Computed properties of KAgF5 (C2/m)

The starting structure is a guess, made by putting other elements into another crystal's structure, and relaxing or resizing it with learned potentials.

Our DFT code relaxed the cell in r2SCAN, with our DFT code's soft PAW datasets, plane waves to 500 eV, Gaussian smearing of 0.1 eV. A copy was also relaxed with PBEsol (our DFT code) and r2SCAN+D3(BJ) (our DFT code).

Computing times, on virtual CPUs of a shared Intel Xeon server
Method | k-points | One run
r2SCAN (our DFT code) | 10×10×7 | 2.3 min on 1 CPU
r2SCAN (VASP) | 10×10×7 | not given
PBEsol (our DFT code) | 10×10×7 | 70 s on 1 CPU
mBEEF (VASP) | 10×10×7 | not given
r2SCAN+D3(BJ) (our DFT code) | 10×10×7 | 82 s on 1 CPU
HSE06 (our DFT code) | 10×10×7 | 1.7 min on 8 CPUs
One run is the wall time to compute the 7-atom cell from scratch, at fixed geometry with those k-points, plus any analysis of its bands, orbitals and charges, which differs between methods.

The density of states is a broadened average over interpolated bands, and can be 20% or more from the value at the Fermi level itself. The k-mesh alone can make changes of about 3% in the density of states, so its trend here is hardly resolved.

The crystal is monoclinic (C2/m). Its primitive cell in fractional coordinates:
a, b, c = 4.961, 4.961, 5.99 Å; α, β, γ = 111.06°, 111.06°, 49.57°
F 0 0 0.5
F 0.332 0.332 0.1803
F 0.668 0.668 0.8197
F 0.3575 0.3575 0.6661
F 0.6425 0.6425 0.3339
K 0 0 0
Ag 0.5 0.5 0.5

Property | r2SCAN | PBEsol | r2SCAN+D3(BJ)
Formation energy (eV/atom) | −1.685 | −1.537 | −1.694
Volume per atom (Å³) | 14.72 | 15.44 | 14.33
Bulk modulus (GPa) | n/a | 18 | n/a
Density of states at E_F (states/eV per atom) | 0.07 | 0.08 | 0.07
Shear modulus (GPa) | n/a | 12 | n/a
Debye temperature from elasticity (K) | n/a | 241 | n/a
Highest phonon at Γ (cm⁻¹) | n/a | 602 | n/a

It has no band gap in r2SCAN, and the states at the Fermi level are mainly F p and Ag d. It has none in HSE06 either. The machine-learned potential SevenNet-0 has no result, as it relaxes the parent to another structure.

At 0 K, PBEsol finds no imaginary vibration at the zone centre.